Relaxed structures from a DFT study of HBr adsorbed on Al-terminated γ-TiAl(110)

They can include metastable forms and reference structures, such as a clean host or a free molecule. Learned potentials proposed many of the starting structures, and made any amorphous part.

A slab (Al48BrHTi36), relaxed in rev-vdW-DF2 with the first 48 atoms held:
86
Lattice="12.1905 0 0 -4.0635 11.2331 0 0 0 25" pbc="T T F"
Al 0 1.404 6
Al 4.064 1.404 6
Al 8.127 1.404 6
Al 0 4.212 6
Al 4.064 4.212 6
Al 8.127 4.212 6
Al 0 7.021 6
Al 4.064 7.021 6
Al 8.127 7.021 6
Al 0 9.829 6
Al 4.064 9.829 6
Al 8.127 9.829 6
Ti 2.032 0 7.404
Ti 6.095 0 7.404
Ti 10.159 0 7.404
Ti 2.032 2.808 7.404
Ti 6.095 2.808 7.404
Ti 10.159 2.808 7.404
Ti -2.032 5.617 7.404
Ti 2.032 5.617 7.404
Ti 6.095 5.617 7.404
Ti -2.032 8.425 7.404
Ti 2.032 8.425 7.404
Ti 6.095 8.425 7.404
Al 0 1.404 8.808
Al 4.064 1.404 8.808
Al 8.127 1.404 8.808
Al 0 4.212 8.808
Al 4.064 4.212 8.808
Al 8.127 4.212 8.808
Al 0 7.021 8.808
Al 4.064 7.021 8.808
Al 8.127 7.021 8.808
Al 0 9.829 8.808
Al 4.064 9.829 8.808
Al 8.127 9.829 8.808
Ti 2.032 0 10.212
Ti 6.095 0 10.212
Ti 10.159 0 10.212
Ti 2.032 2.808 10.212
Ti 6.095 2.808 10.212
Ti 10.159 2.808 10.212
Ti -2.032 5.617 10.212
Ti 2.032 5.617 10.212
Ti 6.095 5.617 10.212
Ti -2.032 8.425 10.212
Ti 2.032 8.425 10.212
Ti 6.095 8.425 10.212
Al -0.002 1.404 11.635
Al 4.065 1.404 11.635
Al 8.127 1.404 11.632
Al 0 4.211 11.638
Al 4.062 4.21 11.639
Al 8.128 4.216 11.634
Al 0 7.021 11.637
Al 4.062 7.018 11.637
Al 8.129 7.024 11.637
Al 0 9.831 11.638
Al 4.063 9.825 11.634
Al 8.128 9.831 11.639
Ti 6.104 2.811 13.045
Ti 10.15 2.811 13.044
Ti -2.03 5.62 13.048
Ti 6.096 5.618 13.049
Ti 2.03 8.421 13.048
Ti 6.094 8.423 13.049
Ti 2.04 11.231 13.044
Ti 6.086 11.23 13.045
Ti 2.033 0.01 13.064
Ti 2.031 2.797 13.064
Ti 2.029 5.608 13.053
Ti -2.029 8.433 13.053
Al -0.035 1.404 14.363
Al 4.099 1.405 14.364
Al 8.127 1.404 14.37
Al -0.008 4.208 14.373
Al 4.07 4.209 14.372
Al 8.129 4.217 14.37
Al 0 7.021 14.373
Al 4.062 7.017 14.37
Al 8.129 7.025 14.37
Al 0.008 9.833 14.373
Al 4.062 9.824 14.37
Al 8.12 9.833 14.372
H 2.034 1.416 16.018
Br 2.041 1.421 17.506

A slab (Al48BrHTi36), relaxed in rev-vdW-DF2 with the first 48 atoms held:
86
Lattice="12.1905 0 0 -4.0635 11.2331 0 0 0 25" pbc="T T F"
Al 0 1.404 6
Al 4.064 1.404 6
Al 8.127 1.404 6
Al 0 4.212 6
Al 4.064 4.212 6
Al 8.127 4.212 6
Al 0 7.021 6
Al 4.064 7.021 6
Al 8.127 7.021 6
Al 0 9.829 6
Al 4.064 9.829 6
Al 8.127 9.829 6
Ti 2.032 0 7.404
Ti 6.095 0 7.404
Ti 10.159 0 7.404
Ti 2.032 2.808 7.404
Ti 6.095 2.808 7.404
Ti 10.159 2.808 7.404
Ti -2.032 5.617 7.404
Ti 2.032 5.617 7.404
Ti 6.095 5.617 7.404
Ti -2.032 8.425 7.404
Ti 2.032 8.425 7.404
Ti 6.095 8.425 7.404
Al 0 1.404 8.808
Al 4.064 1.404 8.808
Al 8.127 1.404 8.808
Al 0 4.212 8.808
Al 4.064 4.212 8.808
Al 8.127 4.212 8.808
Al 0 7.021 8.808
Al 4.064 7.021 8.808
Al 8.127 7.021 8.808
Al 0 9.829 8.808
Al 4.064 9.829 8.808
Al 8.127 9.829 8.808
Ti 2.032 0 10.212
Ti 6.095 0 10.212
Ti 10.159 0 10.212
Ti 2.032 2.808 10.212
Ti 6.095 2.808 10.212
Ti 10.159 2.808 10.212
Ti -2.032 5.617 10.212
Ti 2.032 5.617 10.212
Ti 6.095 5.617 10.212
Ti -2.032 8.425 10.212
Ti 2.032 8.425 10.212
Ti 6.095 8.425 10.212
Al 0 1.406 11.638
Al 4.063 1.4 11.634
Al 8.128 1.406 11.639
Al 0.002 4.213 11.635
Al 4.064 4.212 11.632
Al 8.125 4.212 11.635
Al -0.001 7.019 11.639
Al 4.064 7.024 11.634
Al 8.127 7.019 11.638
Al -0.002 9.826 11.637
Al 4.065 9.832 11.637
Al 8.127 9.829 11.637
Ti 2.04 2.806 13.044
Ti 6.086 2.805 13.045
Ti 2.041 5.619 13.045
Ti 6.087 5.618 13.044
Ti 2.033 8.426 13.048
Ti 6.097 8.429 13.048
Ti -2.033 11.229 13.048
Ti 2.031 11.232 13.049
Ti 10.162 0.008 13.053
Ti 10.16 2.819 13.064
Ti 10.158 5.606 13.064
Ti -2.034 8.416 13.053
Al 0.008 1.408 14.373
Al 4.062 1.399 14.37
Al 8.12 1.408 14.372
Al 0.035 4.213 14.364
Al 4.064 4.212 14.37
Al 8.092 4.212 14.363
Al 0.007 7.017 14.372
Al 4.065 7.025 14.37
Al 8.119 7.017 14.373
Al -0.001 9.825 14.37
Al 4.065 9.833 14.37
Al 8.127 9.829 14.373
H 10.159 4.239 16.018
Br 10.161 4.246 17.505

A slab (Al48BrHTi36), relaxed in rev-vdW-DF2 with the first 48 atoms held:
86
Lattice="12.1905 0 0 -4.0635 11.2331 0 0 0 25" pbc="T T F"
Al 0 1.404 6
Al 4.064 1.404 6
Al 8.127 1.404 6
Al 0 4.212 6
Al 4.064 4.212 6
Al 8.127 4.212 6
Al 0 7.021 6
Al 4.064 7.021 6
Al 8.127 7.021 6
Al 0 9.829 6
Al 4.064 9.829 6
Al 8.127 9.829 6
Ti 2.032 0 7.404
Ti 6.095 0 7.404
Ti 10.159 0 7.404
Ti 2.032 2.808 7.404
Ti 6.095 2.808 7.404
Ti 10.159 2.808 7.404
Ti -2.032 5.617 7.404
Ti 2.032 5.617 7.404
Ti 6.095 5.617 7.404
Ti -2.032 8.425 7.404
Ti 2.032 8.425 7.404
Ti 6.095 8.425 7.404
Al 0 1.404 8.808
Al 4.064 1.404 8.808
Al 8.127 1.404 8.808
Al 0 4.212 8.808
Al 4.064 4.212 8.808
Al 8.127 4.212 8.808
Al 0 7.021 8.808
Al 4.064 7.021 8.808
Al 8.127 7.021 8.808
Al 0 9.829 8.808
Al 4.064 9.829 8.808
Al 8.127 9.829 8.808
Ti 2.032 0 10.212
Ti 6.095 0 10.212
Ti 10.159 0 10.212
Ti 2.032 2.808 10.212
Ti 6.095 2.808 10.212
Ti 10.159 2.808 10.212
Ti -2.032 5.617 10.212
Ti 2.032 5.617 10.212
Ti 6.095 5.617 10.212
Ti -2.032 8.425 10.212
Ti 2.032 8.425 10.212
Ti 6.095 8.425 10.212
Al 0 1.404 11.633
Al 4.062 1.404 11.635
Al 8.129 1.404 11.635
Al 0.001 4.216 11.634
Al 4.064 4.211 11.638
Al 8.126 4.21 11.639
Al 0.002 7.024 11.637
Al 4.064 7.021 11.637
Al 8.125 7.018 11.637
Al 0.001 9.831 11.639
Al 4.063 9.831 11.638
Al 8.126 9.825 11.634
Ti 2.023 2.81 13.044
Ti 10.168 2.811 13.045
Ti -2.031 5.618 13.049
Ti 2.033 5.62 13.048
Ti -2.033 8.423 13.049
Ti 6.094 8.421 13.048
Ti -2.041 11.23 13.045
Ti 6.104 11.231 13.044
Ti 6.096 0.011 13.064
Ti 6.095 2.798 13.064
Ti 6.093 5.608 13.053
Ti 2.034 8.433 13.053
Al 0 1.404 14.37
Al 4.029 1.404 14.364
Al 8.162 1.405 14.364
Al 0.002 4.217 14.37
Al 4.055 4.208 14.373
Al 8.134 4.209 14.372
Al 0.001 7.025 14.37
Al 4.064 7.021 14.373
Al 8.126 7.017 14.37
Al -0.007 9.833 14.372
Al 4.072 9.833 14.373
Al 8.125 9.825 14.37
H 6.097 1.391 16.018
Br 6.122 1.389 17.505

A slab (Al48BrHTi36), relaxed in rev-vdW-DF2 with the first 48 atoms held:
86
Lattice="12.1905 0 0 -4.0635 11.2331 0 0 0 25" pbc="T T F"
Al 0 1.404 6
Al 4.064 1.404 6
Al 8.127 1.404 6
Al 0 4.212 6
Al 4.064 4.212 6
Al 8.127 4.212 6
Al 0 7.021 6
Al 4.064 7.021 6
Al 8.127 7.021 6
Al 0 9.829 6
Al 4.064 9.829 6
Al 8.127 9.829 6
Ti 2.032 0 7.404
Ti 6.095 0 7.404
Ti 10.159 0 7.404
Ti 2.032 2.808 7.404
Ti 6.095 2.808 7.404
Ti 10.159 2.808 7.404
Ti -2.032 5.617 7.404
Ti 2.032 5.617 7.404
Ti 6.095 5.617 7.404
Ti -2.032 8.425 7.404
Ti 2.032 8.425 7.404
Ti 6.095 8.425 7.404
Al 0 1.404 8.808
Al 4.064 1.404 8.808
Al 8.127 1.404 8.808
Al 0 4.212 8.808
Al 4.064 4.212 8.808
Al 8.127 4.212 8.808
Al 0 7.021 8.808
Al 4.064 7.021 8.808
Al 8.127 7.021 8.808
Al 0 9.829 8.808
Al 4.064 9.829 8.808
Al 8.127 9.829 8.808
Ti 2.032 0 10.212
Ti 6.095 0 10.212
Ti 10.159 0 10.212
Ti 2.032 2.808 10.212
Ti 6.095 2.808 10.212
Ti 10.159 2.808 10.212
Ti -2.032 5.617 10.212
Ti 2.032 5.617 10.212
Ti 6.095 5.617 10.212
Ti -2.032 8.425 10.212
Ti 2.032 8.425 10.212
Ti 6.095 8.425 10.212
Al -0.001 1.402 11.639
Al 4.064 1.408 11.634
Al 8.127 1.403 11.638
Al -0.002 4.21 11.637
Al 4.065 4.216 11.637
Al 8.127 4.213 11.637
Al -0.001 7.017 11.634
Al 4.064 7.023 11.639
Al 8.127 7.023 11.638
Al 0 9.829 11.632
Al 4.062 9.829 11.635
Al 8.129 9.829 11.635
Ti 2.041 0.003 13.045
Ti 6.087 0.003 13.044
Ti 2.033 2.81 13.049
Ti 6.097 2.813 13.048
Ti 2.031 5.616 13.049
Ti 10.157 5.613 13.048
Ti -2.023 8.423 13.044
Ti 2.022 8.423 13.045
Ti 10.156 2.8 13.053
Ti 6.098 5.626 13.053
Ti 6.096 8.436 13.064
Ti 6.095 11.223 13.064
Al 0.007 1.401 14.372
Al 4.065 1.409 14.37
Al 8.119 1.401 14.373
Al -0.001 4.209 14.37
Al 4.065 4.217 14.37
Al 8.127 4.213 14.373
Al -0.002 7.017 14.37
Al 4.057 7.025 14.372
Al 8.135 7.025 14.373
Al 0 9.83 14.37
Al 4.028 9.829 14.364
Al 8.162 9.83 14.364
H 6.093 9.814 16.018
Br 6.104 9.808 17.506
